Relaxed point defects in Cu2CdSiS4 (Pmn21)

Each is one defect in a periodic cell, named by the atoms that it adds and removes. Nearby atoms may have rearranged, and its site needn't be the most stable one. Unless it was free, the lattice is the bulk crystal's, which may come from another functional.

One S vacancy (Cd8Cu16S31Si8, charge +2), relaxed in r2SCAN:
63
Lattice="7.6106 6.4405 -6.239 7.6106 -6.4405 -6.239 -7.6106 6.4405 -6.239" pbc="T T T"
S 7.589 4.619 -16.623
S 5.46 7.446 -16.451
Cu 5.673 5.342 -15.541
S 11.408 1.751 -13.525
S 3.824 1.914 -13.45
S 3.81 8.302 -13.505
S 1.662 5.42 -13.389
S 5.915 5.547 -13.275
S 7.5 2.351 -13.083
Cu 1.917 1.15 -12.479
Cu 13.331 1.138 -12.466
Cd 3.811 4.285 -12.504
Si 7.576 4.428 -12.508
Cu 1.884 7.568 -12.506
Cu 5.878 7.882 -12.48
Cu 5.682 1.053 -12.437
Cu 9.519 1.701 -12.386
S 7.551 -1.973 -10.362
S 0.008 4.602 -10.388
S 7.633 4.588 -10.379
S 2.102 1.02 -10.211
S 5.516 0.999 -10.173
S 9.675 1.058 -10.235
S -2.103 7.473 -10.176
S 2.071 7.538 -10.223
S 5.508 7.5 -10.23
Cu 2.081 5.334 -10.009
S 3.791 -2.31 -9.935
S 11.404 -2.335 -9.931
S 3.89 4.107 -9.925
Cd -0.037 2.226 -9.541
Cu 1.901 -1.126 -9.362
Cu 9.535 -1.106 -9.443
Si 3.802 2.024 -9.418
Si 11.397 2.051 -9.403
Cd 7.575 2.27 -9.36
Cu -1.927 5.316 -9.364
Cu 5.748 5.361 -9.384
Si 3.797 8.504 -9.409
Cd -0.023 8.737 -9.381
Cu 5.69 -1.144 -9.32
Si -3.805 8.476 -9.345
S 3.756 1.808 -7.281
S 1.705 -1.093 -7.094
S 5.87 -1.019 -7.059
S -1.713 5.362 -7.092
S -5.895 5.461 -7.112
S 5.971 5.464 -7.121
S 0.253 2.294 -6.975
S 7.603 -4.114 -6.775
S 7.604 2.359 -6.822
Cd 3.809 -2.322 -6.27
Si 7.584 -2.031 -6.293
Si 7.657 4.438 -6.282
Cu 1.963 0.975 -6.178
Cu 5.7 1.161 -6.223
Cd -3.932 4.192 -6.238
Cd 4.407 3.857 -6.081
Si -0.7 3.876 -6.022
S 2.116 1.014 -3.924
S 3.818 -2.33 -3.724
Cu 1.946 -1.147 -3.137
Cd 0.023 2.147 -3.032

One S vacancy (Cd8Cu16S31Si8, charge -2), relaxed in r2SCAN:
63
Lattice="7.6106 6.4405 -6.239 7.6106 -6.4405 -6.239 -7.6106 6.4405 -6.239" pbc="T T T"
S 7.612 4.549 -16.619
S 5.634 7.592 -16.418
Si 3.881 8.469 -15.657
Cu 5.733 5.438 -15.626
S 3.822 1.833 -13.492
S 11.407 1.833 -13.492
S 3.79 8.273 -13.511
S 1.683 5.326 -13.338
S 5.906 5.406 -13.319
S 7.613 2.339 -13.07
Cu 1.867 1.107 -12.469
Cu 13.359 1.103 -12.464
Cd 3.776 4.198 -12.508
Si 7.611 4.408 -12.519
Cu 1.888 7.455 -12.483
Cu 5.744 7.598 -12.533
Cu 5.74 1.164 -12.428
Cu 9.489 1.167 -12.427
S 7.614 4.569 -10.371
S 7.611 -1.856 -10.328
S 5.413 7.421 -10.253
S 5.485 1.033 -10.169
S 9.74 1.031 -10.167
S 1.98 1.154 -10.182
S -2.04 7.377 -10.177
S 2.043 7.375 -10.175
S 3.726 -2.363 -9.935
S 11.492 -2.363 -9.933
S 3.76 4.124 -9.945
Cd 0.007 3.705 -9.802
Cu 5.634 -1.174 -9.359
Cu 1.877 -0.998 -9.387
Si 3.734 2.03 -9.419
Cd 7.611 2.216 -9.359
Cu 5.67 5.287 -9.376
Si -3.747 8.437 -9.391
Si 3.749 8.437 -9.39
Cd 0.003 8.664 -9.376
Cu 9.582 -1.173 -9.35
Cu -1.933 5.323 -9.16
Cu 1.946 5.32 -9.158
S 3.825 1.832 -7.273
S 7.61 -4.309 -7.123
S 5.921 -1.115 -7.108
S 1.705 -1.034 -7.082
S -5.902 5.358 -7.087
S 5.905 5.357 -7.086
S 0.001 2.337 -6.86
S -1.723 5.424 -6.921
S 1.726 5.426 -6.919
S 7.611 2.277 -6.808
Cd 3.833 -2.243 -6.27
Cu 1.869 1.158 -6.295
Si 7.612 4.353 -6.278
Si 7.605 -2.311 -6.242
Cu 5.725 1.012 -6.247
Cd -3.808 4.135 -6.238
Cd 3.81 4.135 -6.237
Si 0.002 4.337 -6.218
S 2.202 0.977 -4.015
S 3.861 -2.318 -3.707
Cd 0.002 2.158 -3.374
Cu 1.951 -1.158 -3.138

One S vacancy (Cd8Cu16S31Si8, charge +1, atomic moments summing to 0.7 μB), relaxed in r2SCAN:
63
Lattice="7.6106 6.4405 -6.239 7.6106 -6.4405 -6.239 -7.6106 6.4405 -6.239" pbc="T T T"
S 7.597 4.602 -16.621
S 5.471 7.452 -16.45
Cu 5.682 5.337 -15.548
S 11.414 1.744 -13.523
S 3.813 1.924 -13.457
S 3.783 8.298 -13.523
S 1.674 5.411 -13.388
S 5.915 5.532 -13.281
S 7.513 2.364 -13.077
Cu 1.913 1.133 -12.484
Cu 13.341 1.134 -12.462
Cd 3.82 4.283 -12.5
Si 7.582 4.437 -12.51
Cu 1.874 7.559 -12.508
Cu 5.847 7.88 -12.476
Si 0.07 10.867 -12.517
Cu 5.683 1.076 -12.443
Cu 9.527 1.7 -12.386
S 7.587 -1.929 -10.38
S -0.002 4.588 -10.406
S 7.636 4.586 -10.375
S 2.092 1.026 -10.214
S 5.508 0.992 -10.183
S 9.678 1.057 -10.242
S -2.115 7.479 -10.192
S 2.068 7.531 -10.221
S 5.502 7.471 -10.211
Cu 2.067 5.323 -10.024
S 3.778 -2.313 -9.91
S 11.41 -2.328 -9.938
S 3.884 4.102 -9.919
Cd -0.041 2.241 -9.454
Cu 1.893 -1.117 -9.353
Cu 9.532 -1.105 -9.45
Si 3.799 2.014 -9.417
Si 11.395 2.048 -9.409
Cd 7.57 2.257 -9.374
Cu -1.923 5.317 -9.37
Cu 5.746 5.34 -9.364
Si -3.812 8.484 -9.35
Si 3.802 8.498 -9.411
Cd -0.031 8.717 -9.372
Cu 5.71 -1.171 -9.338
S 3.753 1.785 -7.284
S 1.706 -1.063 -7.08
S 5.876 -1.029 -7.066
S -5.859 5.431 -7.097
S -1.623 5.449 -7.137
S 5.987 5.451 -7.106
S 0.262 2.353 -6.962
S 7.608 -4.124 -6.798
S 7.605 2.352 -6.829
Cd 3.804 -2.32 -6.283
Si 7.591 -2.045 -6.303
Cd -3.799 4.231 -6.255
Cu 5.704 1.15 -6.237
Cu 1.925 1.018 -6.149
Cd 4.417 3.829 -6.085
Si -0.94 3.796 -5.942
S 2.102 1.023 -3.903
S 3.824 -2.332 -3.739
Cu 1.956 -1.145 -3.131
Cd -0.002 2.226 -3.073

One Cd vacancy (Cd7Cu16S32Si8, charge -2), relaxed in r2SCAN:
63
Lattice="7.6106 6.4405 -6.239 7.6106 -6.4405 -6.239 -7.6106 6.4405 -6.239" pbc="T T T"
S 7.609 4.568 -16.604
S 5.582 7.55 -16.396
Cu 5.69 5.406 -15.617
S 3.802 1.868 -13.501
S 11.428 1.867 -13.503
S 3.799 8.302 -13.508
S 1.692 5.398 -13.314
S 5.905 5.411 -13.318
S 7.612 2.333 -13.084
Cu 5.722 1.117 -12.475
Cu 9.505 1.122 -12.479
Cd 3.794 4.202 -12.477
Si 7.613 4.405 -12.525
Cu 1.899 7.558 -12.478
Cu 5.779 7.62 -12.527
Cu 1.891 1.146 -12.417
Cu 13.344 1.139 -12.416
Si 0.001 4.372 -12.432
S 7.612 -1.862 -10.402
S 0.002 4.396 -10.352
S 7.612 4.577 -10.383
S 5.522 1.036 -10.191
S 9.704 1.035 -10.195
S 2.031 1.114 -10.158
S -2.105 7.443 -10.193
S 2.108 7.443 -10.193
S 5.505 7.475 -10.229
S 3.783 -2.322 -9.954
S 11.434 -2.324 -9.956
S 3.823 4.107 -9.946
Cu 5.695 -1.132 -9.363
Cu 9.525 -1.129 -9.361
Cu 1.912 -1.023 -9.372
Si 3.754 2.013 -9.427
Si 11.471 2.011 -9.425
Cd 7.613 2.24 -9.371
Cu -1.863 5.254 -9.384
Cu 1.865 5.26 -9.387
Cu 5.695 5.319 -9.357
Si 3.807 8.486 -9.402
Cd 0 8.663 -9.396
S 3.819 1.863 -7.271
S 1.71 -1.026 -7.079
S 5.92 -1.042 -7.076
S -5.907 5.418 -7.071
S -1.691 5.41 -7.086
S 1.693 5.412 -7.089
S 5.912 5.417 -7.07
S 0.004 2.34 -6.985
S 7.614 -4.119 -6.866
S 7.613 2.334 -6.821
Cu 1.844 1.186 -6.286
Cd -3.781 4.19 -6.275
Cd 3.781 4.193 -6.278
Si 0.002 4.308 -6.313
Si 7.614 4.403 -6.262
Cd 3.819 -2.24 -6.239
Cu 5.718 1.116 -6.239
S 2.108 1.037 -3.989
S 3.793 -2.334 -3.706
Si 3.808 2.045 -3.161
Cu 1.919 -1.12 -3.119
Cd 0 2.266 -3.148

One Si vacancy (Cd8Cu16S32Si7, charge -4), loosely relaxed in r2SCAN:
63
Lattice="7.6106 6.4405 -6.239 7.6106 -6.4405 -6.239 -7.6106 6.4405 -6.239" pbc="T T T"
S 7.612 4.53 -16.628
S 5.534 7.498 -16.445
Cu 5.686 5.317 -15.637
S 3.771 1.904 -13.52
S 11.448 1.898 -13.522
S 3.812 8.312 -13.504
S 5.902 5.346 -13.348
S 1.703 5.417 -13.261
S 7.607 2.286 -13.02
Cu 5.653 1.026 -12.513
Cu 9.542 1.04 -12.518
Cu 1.873 1.115 -12.491
Cu 13.348 1.116 -12.49
Cd 3.8 4.193 -12.497
Si 0 4.371 -12.463
Si 7.611 4.357 -12.532
Cu 5.778 7.524 -12.522
Cu 1.892 7.599 -12.501
S 7.611 -1.762 -10.409
S 7.613 4.546 -10.384
S 0.003 4.569 -10.351
S 5.473 1.007 -10.207
S 9.749 1.006 -10.208
S 2.077 1.059 -10.207
S -2.106 7.514 -10.227
S 2.107 7.512 -10.231
S 5.502 7.46 -10.211
S 3.822 -2.316 -9.961
S 11.398 -2.315 -9.963
S 3.816 4.107 -9.976
Cu 1.925 -1.121 -9.396
Si 3.798 2.042 -9.396
Si 11.424 2.042 -9.396
Cd 7.612 2.158 -9.448
Cu 5.695 5.319 -9.35
Si 3.824 8.505 -9.416
Cu 5.789 -1.168 -9.302
Cu 9.434 -1.169 -9.302
Cu -1.967 5.364 -9.319
Cu 1.965 5.367 -9.314
Cd 0.002 8.623 -9.31
Cd -0.001 2.303 -9.1
S 3.801 1.875 -7.265
S 1.711 -1.095 -7.107
S -5.89 5.377 -7.061
S -1.646 5.444 -7.138
S 1.654 5.445 -7.132
S 5.894 5.379 -7.063
S 5.907 -1.023 -7.022
S 7.61 -4.111 -6.875
S 7.61 2.328 -6.882
S 0 2.263 -6.717
Cd 3.812 -2.255 -6.261
Cu 1.835 1.085 -6.286
Cu 5.718 1.156 -6.258
Cd -3.56 4.282 -6.304
Cd 3.564 4.286 -6.306
Si 7.612 4.392 -6.298
S 2.111 1.02 -3.974
S 3.796 -2.333 -3.739
Cd 0.001 2.463 -3.284
Si 3.787 2.067 -3.177
Cu 1.917 -1.119 -3.109

One Si vacancy (Cd8Cu16S32Si7, charge -3, atomic moments summing to 0.8 μB), loosely relaxed in r2SCAN:
63
Lattice="7.6106 6.4405 -6.239 7.6106 -6.4405 -6.239 -7.6106 6.4405 -6.239" pbc="T T T"
S 7.611 4.542 -16.625
S 5.529 7.495 -16.447
Cu 5.681 5.316 -15.635
S 3.776 1.89 -13.515
S 11.446 1.887 -13.516
S 3.818 8.312 -13.496
S 1.706 5.416 -13.266
S 5.898 5.354 -13.341
S 7.613 2.309 -13.026
Cu 1.868 1.113 -12.494
Cu 5.666 1.057 -12.522
Cu 9.549 1.059 -12.527
Cu 13.353 1.113 -12.493
Cd 3.8 4.19 -12.492
Si 7.612 4.377 -12.524
Cu 5.792 7.529 -12.524
Cu 1.897 7.593 -12.494
S 7.611 -1.751 -10.433
S 0.001 4.549 -10.369
S 7.612 4.548 -10.378
S 5.473 1.011 -10.205
S 9.748 1.011 -10.206
S 2.082 1.054 -10.209
S -2.103 7.5 -10.217
S 2.102 7.5 -10.219
S 5.507 7.46 -10.208
S 3.826 -2.322 -9.962
S 11.395 -2.321 -9.961
S 3.809 4.109 -9.963
Cu 1.93 -1.123 -9.395
Si 3.794 2.04 -9.39
Si 11.427 2.04 -9.39
Cd 7.611 2.165 -9.434
Si 3.825 8.497 -9.419
Cu 5.796 -1.171 -9.305
Cu 9.425 -1.171 -9.305
Cu -1.935 5.338 -9.324
Cu 1.933 5.341 -9.323
Cu 5.697 5.318 -9.349
Cd 0 8.648 -9.323
Cd 0 2.266 -9.117
S 3.794 1.872 -7.256
S 1.714 -1.086 -7.102
S -5.881 5.371 -7.057
S 5.883 5.372 -7.059
S -1.639 5.479 -7.149
S 1.642 5.477 -7.148
S 5.904 -1.025 -7.028
S 7.61 -4.117 -6.886
S 7.61 2.322 -6.869
S 0 2.297 -6.727
Cd 3.81 -2.254 -6.255
Cu 1.819 1.09 -6.286
Cu 5.713 1.15 -6.252
Cd -3.558 4.267 -6.297
Cd 3.561 4.266 -6.296
Si 7.611 4.388 -6.293
Si 7.611 -2.073 -6.248
S 2.104 1.02 -3.969
S 3.801 -2.332 -3.725
Cd 0.001 2.473 -3.288
Si 3.785 2.057 -3.179
Cu 1.915 -1.121 -3.107

One interstitial S atom (Cd8Cu16S33Si8, charge -2), loosely relaxed in r2SCAN:
65
Lattice="7.6106 6.4405 -6.239 7.6106 -6.4405 -6.239 -7.6106 6.4405 -6.239" pbc="T T T"
S 7.645 4.567 -16.546
S 5.571 7.534 -16.411
Cu 5.683 5.353 -15.647
S 3.834 1.922 -13.576
S 11.375 1.811 -13.515
S 3.831 8.277 -13.512
Cd 3.642 4.636 -13.414
S 6.019 5.459 -13.355
S 7.533 2.254 -13.089
Cu 9.441 1.077 -12.553
Cu 1.922 1.234 -12.455
Si 7.597 4.299 -12.489
Cu 1.902 7.637 -12.489
Cu 5.747 7.583 -12.472
Cu 5.636 1.09 -12.439
Cu 13.325 1.26 -12.439
Si 0.276 4.431 -12.428
Si 0.011 10.915 -12.45
S 2.243 4.077 -11.549
S 7.654 -1.863 -10.423
S 9.802 1.003 -10.303
S 7.615 4.37 -10.349
S -0.357 4.633 -10.302
S 5.515 0.921 -10.152
S -2.108 7.416 -10.2
S 2.098 7.448 -10.231
S 5.519 7.459 -10.214
S 2.19 0.981 -10.136
S 3.82 -2.367 -9.919
Cu 1.844 5.236 -9.523
Cu 9.793 -1.199 -9.433
Si 11.437 2.044 -9.409
Cd 0.17 2.357 -9.443
Si 3.795 8.445 -9.398
Cd -0.005 8.634 -9.396
Cu 5.735 -1.24 -9.264
Cu 1.948 -1.141 -9.29
Cd 7.651 1.982 -9.272
S 4.102 4.036 -9.267
Cu -2.178 5.318 -9.254
Cu 5.944 5.419 -9.284
Si 3.891 1.963 -9.206
S 8.75 -0.509 -7.588
S 1.627 5.385 -7.153
S 3.785 1.539 -7.105
S 5.888 -1.192 -7.002
S 1.695 -1.14 -7.017
S -5.874 5.448 -7.008
S -1.787 5.376 -7.018
S 5.975 5.549 -6.967
S 7.607 -4.103 -6.854
S -0.004 2.309 -6.874
S 7.56 2.422 -6.759
Cd 3.827 4.07 -6.583
Si -0.031 4.371 -6.301
Cd 3.843 -2.299 -6.205
Cu 1.781 1.023 -6.182
Cu 5.794 0.964 -6.228
Cd -3.861 4.138 -6.207
S 2.044 0.996 -3.93
S 3.889 4.028 -3.929
S 3.648 -2.344 -3.67
Si 3.805 1.977 -3.194
Cd -0.039 2.298 -3.101
Cu 1.782 -1.118 -3.045

One interstitial S atom (Cd8Cu16S33Si8, charge -1, atomic moments summing to 0.8 μB), loosely relaxed in r2SCAN:
65
Lattice="7.6106 6.4405 -6.239 7.6106 -6.4405 -6.239 -7.6106 6.4405 -6.239" pbc="T T T"
S 7.65 4.541 -16.554
S 5.541 7.51 -16.417
Cu 5.702 5.334 -15.644
S 3.876 1.959 -13.593
S 11.368 1.823 -13.513
S 3.831 8.311 -13.506
Cd 3.631 4.675 -13.351
S 5.998 5.464 -13.353
S 7.55 2.272 -13.078
Cu 9.449 1.076 -12.54
Si 7.595 4.318 -12.485
Si 0.207 4.387 -12.452
Cu 1.935 7.615 -12.454
Cu 5.741 7.59 -12.483
Si 0.034 10.913 -12.459
Cu 5.659 1.11 -12.438
Cu 13.282 1.194 -12.444
Cu 1.946 1.459 -12.4
S 2.188 3.792 -11.577
S 7.64 -1.845 -10.421
S 9.773 1.02 -10.277
S 7.626 4.43 -10.347
S -0.287 4.658 -10.292
S 11.491 -2.382 -10.153
S -2.093 7.435 -10.219
S 2.12 7.378 -10.215
S 5.521 7.44 -10.222
S 2.154 0.925 -10.075
S 5.503 0.955 -10.149
S 3.827 -2.388 -9.924
Cu 1.903 4.979 -9.584
Cu 9.742 -1.186 -9.467
Si 11.424 2.057 -9.404
Cd 0.089 2.296 -9.417
Si 3.805 8.424 -9.4
Cd 0.023 8.614 -9.39
Cu 1.952 -1.208 -9.272
Cu 5.731 -1.212 -9.264
Cd 7.638 2.069 -9.306
S 4.025 4.06 -9.299
Cu -2.131 5.339 -9.261
Cu 5.894 5.39 -9.296
Si 3.849 1.942 -9.205
S 8.834 -0.585 -7.502
S 1.621 5.391 -7.163
S 3.811 1.58 -7.104
S 5.891 -1.156 -6.996
S 1.687 -1.11 -7.011
S -1.787 5.395 -7.02
S -5.882 5.522 -7
S 5.965 5.501 -6.984
S 7.528 -4.125 -6.894
S -0.003 2.321 -6.86
S 7.621 2.419 -6.787
Cd 3.814 4.086 -6.539
Si -0.043 4.384 -6.3
Cd 3.826 -2.283 -6.227
Cu 5.836 1.013 -6.243
Cu 1.806 1.058 -6.186
Cd -3.881 4.182 -6.213
S 2.065 1.017 -3.936
S 3.688 -2.328 -3.683
Si 3.822 2.007 -3.216
Cd -0.031 2.29 -3.154
Cu 1.836 -1.093 -3.037

One interstitial Cu atom (Cd8Cu17S32Si8, charge +1), relaxed in r2SCAN:
65
Lattice="7.6106 6.4405 -6.239 7.6106 -6.4405 -6.239 -7.6106 6.4405 -6.239" pbc="T T T"
S 7.595 4.582 -16.639
S 5.447 7.436 -16.502
Cu 5.685 5.304 -15.615
S 3.82 1.852 -13.512
S 11.414 1.875 -13.522
S 3.812 8.316 -13.521
S 1.708 5.428 -13.346
S 5.935 5.436 -13.347
S 7.614 2.326 -13.092
Cd 3.85 4.212 -12.591
Cu 5.738 1.121 -12.501
Cu 9.503 1.133 -12.499
Cu 13.334 1.131 -12.53
Si 7.621 4.39 -12.532
Cu 1.903 7.573 -12.494
Cu 5.718 7.574 -12.498
Cu 1.871 1.219 -12.444
Cu 1.768 3.206 -10.662
S 7.621 -1.863 -10.381
S -0.016 4.592 -10.44
S 7.621 4.569 -10.397
S 2.133 1.008 -10.16
S 5.555 1.012 -10.225
S 9.7 1.015 -10.225
S -2.082 7.442 -10.206
S 2.109 7.476 -10.223
S 5.508 7.496 -10.228
S 3.805 -2.318 -9.988
S 11.424 -2.345 -9.961
S 3.878 4.091 -9.978
Cu 5.689 -1.136 -9.392
Cu 9.54 -1.13 -9.374
Si 3.889 2.006 -9.373
Si 11.382 2.041 -9.417
Cd 7.635 2.249 -9.381
Cu 5.777 5.402 -9.365
Si 3.807 8.501 -9.414
Cd 0.005 8.689 -9.393
Cu 1.887 -1.243 -9.35
Cu -1.968 5.29 -9.334
Cu 1.952 5.364 -9.337
Cd -0.237 2.181 -9.245
S 3.837 1.865 -7.25
S 1.708 -1.029 -7.099
S 5.888 -1.005 -7.125
S -1.688 5.401 -7.084
S 1.713 5.412 -7.081
S 5.905 5.413 -7.103
S -5.912 5.461 -7.082
S 7.593 -4.098 -6.883
S 0.029 2.316 -6.786
S 7.631 2.34 -6.846
Si 7.587 -2.02 -6.357
Cd 3.808 -2.24 -6.279
Cd -3.822 4.211 -6.292
Cd 3.815 4.204 -6.258
Si 0.013 4.397 -6.271
Si 7.617 4.408 -6.298
Cu 1.929 1.107 -6.249
Cu 5.754 1.129 -6.239
S 2.125 1.01 -3.978
S 3.793 -2.336 -3.739
Si 3.821 2.027 -3.172
Cd 0.025 2.23 -3.192
Cu 1.917 -1.124 -3.118

One interstitial Cd atom (Cd9Cu16S32Si8, charge +2), loosely relaxed in r2SCAN:
65
Lattice="7.6106 6.4405 -6.239 7.6106 -6.4405 -6.239 -7.6106 6.4405 -6.239" pbc="T T T"
S 7.605 4.596 -16.614
S 5.477 7.454 -16.416
Cu 5.67 5.288 -15.611
S 3.704 1.576 -13.588
S 11.371 1.893 -13.468
S 3.759 8.388 -13.508
S 1.714 5.407 -13.352
S 5.928 5.383 -13.332
S 7.593 2.323 -13.064
Cu 1.762 1.119 -12.469
Cu 5.728 1.051 -12.488
Cu 9.467 1.085 -12.5
Si 7.683 4.401 -12.498
Cu 5.69 7.607 -12.484
Cu 1.75 7.81 -12.496
Cu 13.29 1.169 -12.446
Cd 4.565 3.456 -12.333
Cd 3.578 6.098 -11.73
S 7.619 -1.863 -10.39
S 0.041 4.593 -10.384
S 7.607 4.569 -10.372
S 2.061 1.026 -10.21
S 5.478 1.013 -10.202
S 9.691 1.016 -10.219
S -2.145 7.411 -10.241
S 5.46 7.509 -10.176
S 2.01 7.598 -10.147
S 11.407 -2.375 -9.915
S 3.808 -2.278 -9.944
S 3.863 4.084 -9.912
Cu 1.909 -1.121 -9.367
Cu 5.718 -1.134 -9.363
Cu 9.54 -1.135 -9.379
Si 3.759 1.972 -9.356
Si 11.383 2.053 -9.434
Cd 7.608 2.222 -9.386
Cd -0.043 2.257 -9.397
Cu -1.892 5.278 -9.374
Cu 1.964 5.361 -9.407
Cd -0.218 8.76 -9.353
Cu 5.752 5.368 -9.306
Si 3.769 8.575 -9.336
S 3.756 1.858 -7.239
S 1.735 -1.044 -7.093
S 5.923 -1.027 -7.099
S -5.971 5.404 -7.087
S -1.689 5.372 -7.105
S 1.712 5.378 -7.098
S 5.86 5.464 -7.046
S -0.022 2.307 -6.853
S 7.465 2.368 -6.862
S 7.556 -4.095 -6.836
Si 7.625 -2.028 -6.278
Cu 1.839 1.102 -6.263
Cu 5.659 1.088 -6.253
Si 0.008 4.371 -6.282
Si 7.55 4.42 -6.272
Cd 3.85 -2.215 -6.233
Cd 3.803 4.193 -6.22
Cd -3.84 4.296 -6.241
S 2.046 0.993 -4.006
S 3.798 -2.318 -3.703
Si 3.759 1.98 -3.214
Cu 1.91 -1.136 -3.116
Cd 0.055 2.284 -3.115

One interstitial Cd atom (Cd9Cu16S32Si8, charge +1, atomic moments summing to 0.6 μB), relaxed in r2SCAN:
65
Lattice="7.6106 6.4405 -6.239 7.6106 -6.4405 -6.239 -7.6106 6.4405 -6.239" pbc="T T T"
S 7.613 4.601 -16.632
S 5.481 7.471 -16.429
Cu 5.674 5.293 -15.65
S 3.715 1.628 -13.555
S 11.379 1.853 -13.492
S 3.765 8.386 -13.503
S 6.084 5.423 -13.417
S 1.534 5.503 -13.441
S 7.612 2.322 -13.058
Cu 5.715 1.111 -12.471
Cu 9.473 1.076 -12.506
Cu 13.304 1.166 -12.461
Si 7.729 4.409 -12.53
Cu 5.7 7.568 -12.48
Cu 1.715 7.774 -12.543
Cu 1.787 1.122 -12.438
Cd 4.54 3.596 -12.347
Cd 3.509 6.033 -11.79
S 7.616 -1.863 -10.399
S 0.023 4.602 -10.397
S 7.611 4.571 -10.395
S 2.074 1.017 -10.176
S 5.483 0.996 -10.182
S 9.704 1.031 -10.228
S -2.134 7.433 -10.204
S 5.491 7.507 -10.17
S 2.017 7.587 -10.163
S 3.807 -2.291 -9.951
S 11.41 -2.363 -9.925
S 3.848 4.012 -9.809
Cu 1.916 -1.126 -9.36
Cu 5.711 -1.148 -9.357
Cu 9.546 -1.133 -9.418
Si 11.391 2.058 -9.418
Cd 7.604 2.228 -9.401
Cd -0.027 2.268 -9.402
Cu -1.895 5.294 -9.362
Cu 1.955 5.338 -9.398
Si 3.783 8.551 -9.361
Si 3.775 1.949 -9.29
Cu 5.722 5.346 -9.336
Cd -0.17 8.767 -9.345
S 3.751 1.799 -7.172
S 1.809 -1.056 -7.082
S 5.839 -1.047 -7.085
S -5.965 5.414 -7.091
S -1.688 5.404 -7.093
S 1.712 5.368 -7.098
S 5.862 5.461 -7.059
S -0.027 2.311 -6.854
S 7.447 2.378 -6.87
S 7.576 -4.087 -6.816
Si 7.572 -2.007 -6.3
Cd -3.832 4.29 -6.25
Si 0 4.373 -6.284
Si 7.555 4.426 -6.284
Cd 3.841 -2.285 -6.205
Cu 1.813 1.09 -6.23
Cu 5.669 1.07 -6.213
Cd 3.81 4.164 -6.242
S 2.049 1.012 -3.973
S 3.799 -2.314 -3.685
Si 3.763 1.999 -3.184
Cu 1.9 -1.13 -3.12
Cd 0.024 2.287 -3.096

One interstitial Si atom (Cd8Cu16S32Si9, charge +4), relaxed in r2SCAN:
65
Lattice="7.6106 6.4405 -6.239 7.6106 -6.4405 -6.239 -7.6106 6.4405 -6.239" pbc="T T T"
S 7.64 4.586 -16.675
S 5.474 7.48 -16.502
Cu 5.792 5.382 -15.646
S 3.753 1.744 -13.522
S 11.416 1.866 -13.496
S 3.781 8.283 -13.537
S 6.022 5.557 -13.373
S 7.557 2.373 -13.1
Cd 4.034 4.145 -13.109
S 1.777 5.438 -12.716
Cu 1.823 1.082 -12.521
Cu 5.707 1.142 -12.484
Cu 13.341 1.154 -12.516
Cu 9.465 1.271 -12.523
Si 7.65 4.443 -12.538
Cu 5.691 7.661 -12.482
Cu 1.817 7.832 -12.54
Si 1.932 5.374 -10.49
S 7.598 4.597 -10.406
S 7.54 -1.86 -10.344
S 2.039 1.021 -10.262
S 9.677 1.108 -10.251
S 3.913 4.121 -10.279
S -0.095 4.55 -10.308
S -2.181 7.445 -10.293
S 5.487 1.03 -10.223
S 2.015 7.545 -10.229
S 5.473 7.469 -10.237
S 3.755 -2.354 -9.985
Cu 9.609 -1.097 -9.986
S 11.427 -2.347 -9.781
Si 3.756 1.961 -9.486
Cu 1.917 -1.121 -9.377
Cu 5.608 -1.109 -9.375
Si 11.404 2.073 -9.426
Cd 7.587 2.285 -9.408
Cu 5.667 5.335 -9.431
Si 3.867 8.511 -9.356
Cd -0.279 8.798 -9.353
Cd -0.064 2.052 -9.269
Cu -1.975 5.359 -9.302
Cu 2.665 4.263 -8.467
S 3.674 2.123 -7.35
S 5.928 5.47 -7.157
S 1.746 -1 -7.11
S 5.895 -0.953 -7.108
S -5.91 5.4 -7.135
S -1.732 5.432 -7.054
S 1.663 5.468 -6.977
S 7.599 -4.092 -6.859
S 7.497 2.358 -6.885
S -0.008 2.342 -6.79
Cd 3.79 -2.229 -6.263
Si 7.47 -2.082 -6.279
Cu 1.911 1.136 -6.287
Cu 5.576 1.228 -6.319
Cd -3.833 4.179 -6.298
Si 7.609 4.419 -6.333
Si -0.07 4.39 -6.239
Cd 3.98 4.422 -6.008
S 2.034 1.01 -4.018
S 3.823 -2.302 -3.731
Cu 1.909 -1.133 -3.158
Si 3.726 1.946 -3.179
Cd -0.027 2.222 -3.175
